Relaxed point defects in Y2MoO6 (C2/c)

Each is one defect in a periodic cell, named by the atoms that it adds and removes. Nearby atoms may have rearranged, and its site needn't be the most stable one. Unless it was free, the lattice is the bulk crystal's, which may come from another functional.

O in place of one Y atom (Mo8O49Y15, charge -5), loosely relaxed in r2SCAN:
72
Lattice="6.4956 5.5154 5.0863 -6.4956 5.5154 -5.0863 -3.3945 0 10.1542" pbc="T T T"
Y -4.737 4.011 -3.318
O -5.757 5.485 -2.068
O -3.145 6.239 -1.684
O -3.243 3.361 -1.347
O -1.517 8.166 -0.817
Y -5.185 6.868 -0.55
O -1.016 2.579 -0.419
O -1.338 5.12 0.053
Mo -2.622 3.967 0.26
O -6.786 5.699 0.415
O -4.123 4.867 0.664
Y -0.422 1.107 1.267
O -4.176 7.661 1.32
O -0.418 9.521 1.263
O -2.364 3.061 1.838
Y -6.131 4.168 1.945
Mo 1.773 3.971 2.281
O 0.492 5.126 2.491
O -2.384 5.717 2.739
O -2.379 8.451 2.718
O -7.769 5.184 2.912
O 0.167 2.58 2.956
Mo -3.543 7.01 2.957
O -5.138 6.016 3.159
O 0.674 8.166 3.35
Y -1.048 9.882 3.716
Y -1.299 3.974 3.752
O -5.048 3.221 3.892
O 2.396 3.359 3.886
O 2.298 6.238 4.221
Y -6.914 6.733 4.421
O 4.91 5.487 4.605
O -2.739 2.498 4.656
O -3.579 7.557 4.709
Mo 0.87 7.102 4.761
O -0.428 5.849 4.956
O -3.036 5.005 5.239
Mo -4.385 3.892 5.449
O -8.527 5.762 5.4
O -0.738 8.431 5.467
O -0.181 3.017 5.7
O -5.793 4.905 5.829
Y 3.9 4.004 5.851
Y -2.119 1.072 6.345
Y -2.122 6.943 6.343
O 1.612 7.726 6.306
O -5.853 7.721 6.38
O 1.546 4.908 6.868
O -4.061 3.016 6.993
Mo 0.139 3.894 7.245
O -3.505 8.43 7.22
O 4.288 5.751 7.287
O -1.213 5.007 7.45
O -3.816 5.847 7.736
Mo -5.112 7.102 7.927
O -1.512 2.5 8.034
O -0.663 7.556 7.971
Y 2.676 6.73 8.261
O 0.792 3.229 8.807
Y -2.944 3.977 8.944
Y -3.193 9.884 8.976
O 0.899 6.018 9.527
Mo -0.692 7.017 9.728
O 3.527 5.182 9.778
O -1.858 5.733 9.945
O -1.836 8.473 9.964
Y 1.886 4.168 10.745
O -1.881 3.071 10.856
O -0.059 7.661 11.37
O -0.118 4.865 12.027
O 2.544 5.7 12.274
Y 0.941 6.867 13.242

O in place of one Y atom (Mo8O49Y15, charge -4, atomic moments summing to 0.8 μB), loosely relaxed in r2SCAN:
72
Lattice="6.4956 5.5154 5.0863 -6.4956 5.5154 -5.0863 -3.3945 0 10.1542" pbc="T T T"
Y -4.585 4.059 -3.272
O -5.825 5.462 -2.125
O -3.176 6.226 -1.719
O -3.228 3.367 -1.364
O -1.548 8.168 -0.799
Y -5.204 6.843 -0.564
O -1.014 2.597 -0.454
O -1.343 5.14 0.043
Mo -2.613 3.978 0.249
O -6.793 5.687 0.411
O -4.123 4.859 0.656
Y -0.424 1.256 1.269
O -4.236 7.656 1.317
O -0.425 9.413 1.259
O -2.324 3.051 1.813
Y -6.126 4.167 1.949
Mo 1.765 3.98 2.289
O 0.496 5.143 2.494
O -2.38 8.46 2.624
O -2.398 5.723 2.726
O -7.763 5.188 2.924
Mo -3.555 7.015 2.944
O 0.166 2.599 2.992
O -5.137 6.019 3.182
O 0.7 8.172 3.329
Y -1.08 9.864 3.733
Y -1.31 3.996 3.767
O -5.038 3.213 3.883
O 2.38 3.368 3.902
O 2.328 6.228 4.252
Y -6.938 6.719 4.437
O -2.739 2.502 4.646
O 4.981 5.46 4.666
Mo 0.881 7.108 4.75
O -3.533 7.596 4.679
O -0.413 5.855 4.951
O -3.049 5.016 5.234
Mo -4.385 3.883 5.442
O -8.578 5.731 5.434
O -0.722 8.42 5.465
O -0.204 3.012 5.711
Y 3.741 4.054 5.809
O -5.814 4.882 5.834
Y -2.121 1.081 6.344
Y -2.12 6.942 6.345
O 1.613 7.72 6.305
O -5.853 7.718 6.38
O 1.572 4.882 6.859
O -4.037 3.013 6.981
Mo 0.143 3.883 7.25
O -3.518 8.418 7.222
O 4.334 5.73 7.257
O -1.195 5.015 7.455
O -3.828 5.853 7.737
Mo -5.124 7.105 7.936
O -1.505 2.501 8.044
O -0.707 7.594 8.006
Y 2.695 6.719 8.253
O 0.791 3.215 8.811
Y -2.932 3.997 8.925
Y -3.161 9.861 8.955
O 0.897 6.018 9.508
Mo -0.683 7.018 9.745
O 3.522 5.187 9.766
O -1.844 5.73 9.962
O -1.846 8.47 10.061
Y 1.884 4.167 10.741
O -1.919 3.054 10.879
O -0.004 7.654 11.375
O -0.119 4.858 12.036
O 2.551 5.686 12.28
Y 0.962 6.842 13.255
